Relaxed point defects in Mo3N2 (R-3m)

Each is one defect in a periodic cell, named by the atoms that it adds and removes. Nearby atoms may have rearranged, and its site needn't be the most stable one. Unless it was free, the lattice is the bulk crystal's, which may come from another functional.

Mn in place of one Mo atom (MnMo47N32, net moment 3.8 μB), relaxed in r2SCAN:
80
Lattice="5.7016 -3.2918 -7.9598 0 6.5836 -7.9598 5.7016 3.2918 7.9598" pbc="T T T"
Mo 5.702 3.292 -13.179
Mo 5.702 1.652 -10.783
Mo 4.282 4.112 -10.783
Mo 7.122 4.112 -10.783
N 5.702 -1.617 -9.393
N 4.278 0.832 -9.429
N 7.125 0.832 -9.429
N 2.859 3.289 -9.429
N 5.702 3.292 -9.412
N 8.544 3.289 -9.429
N 1.451 5.746 -9.393
N 9.953 5.746 -9.393
N 4.283 5.754 -9.429
N 7.121 5.754 -9.429
Mo 4.247 -0.773 -7.96
Mo 2.851 1.646 -7.96
Mo 5.702 1.633 -7.965
Mo 1.454 4.065 -7.96
Mo 4.265 4.121 -7.965
Mo 7.138 4.121 -7.965
N 5.702 0.002 -6.508
N 4.277 2.469 -6.513
N 7.126 2.469 -6.513
N 2.853 4.937 -6.508
N 5.702 4.937 -6.513
N 8.55 4.937 -6.508
Mo 4.278 -0.829 -5.151
Mo 7.126 -0.829 -5.151
Mo 5.702 1.651 -5.151
Mo 1.421 4.119 -5.151
Mo 4.281 4.112 -5.151
Mo 7.122 4.112 -5.151
Mo 9.982 4.119 -5.151
Mo 2.845 6.585 -5.151
Mo 8.558 6.585 -5.151
Mo 2.855 1.648 -5.141
Mo 8.548 1.648 -5.141
Mo 5.702 6.579 -5.141
Mo 2.845 -0.002 -2.809
Mo 5.702 0.005 -2.819
Mo 8.558 -0.002 -2.809
Mo 1.421 2.465 -2.809
Mo 4.281 2.472 -2.809
Mo 7.122 2.472 -2.809
Mo 9.982 2.465 -2.809
Mo 2.855 4.935 -2.819
Mo 5.702 4.932 -2.809
Mo 8.548 4.935 -2.819
Mo 4.278 7.412 -2.809
Mo 7.126 7.412 -2.809
N 2.853 1.647 -1.451
N 8.55 1.647 -1.451
N 5.702 6.581 -1.451
N 5.702 1.647 -1.447
N 4.277 4.114 -1.447
N 7.126 4.114 -1.447
Mn 0 0 0
Mo 2.908 0 0
Mo 5.702 0 0
Mo 8.495 0 0
Mo 1.454 2.519 0
Mo 4.265 2.463 0.005
Mo 7.138 2.463 0.005
Mo 2.851 4.938 0
Mo 5.702 4.95 0.005
Mo 4.247 7.357 0
N 1.451 0.838 1.433
N 9.953 0.838 1.433
N 5.702 8.2 1.433
N 4.283 0.829 1.469
N 7.121 0.829 1.469
N 2.859 3.294 1.469
N 5.702 3.292 1.452
N 8.544 3.294 1.469
N 4.278 5.752 1.469
N 7.125 5.752 1.469
Mo 4.282 2.472 2.823
Mo 7.122 2.472 2.823
Mo 5.702 4.931 2.823
Mo 5.702 3.292 5.219
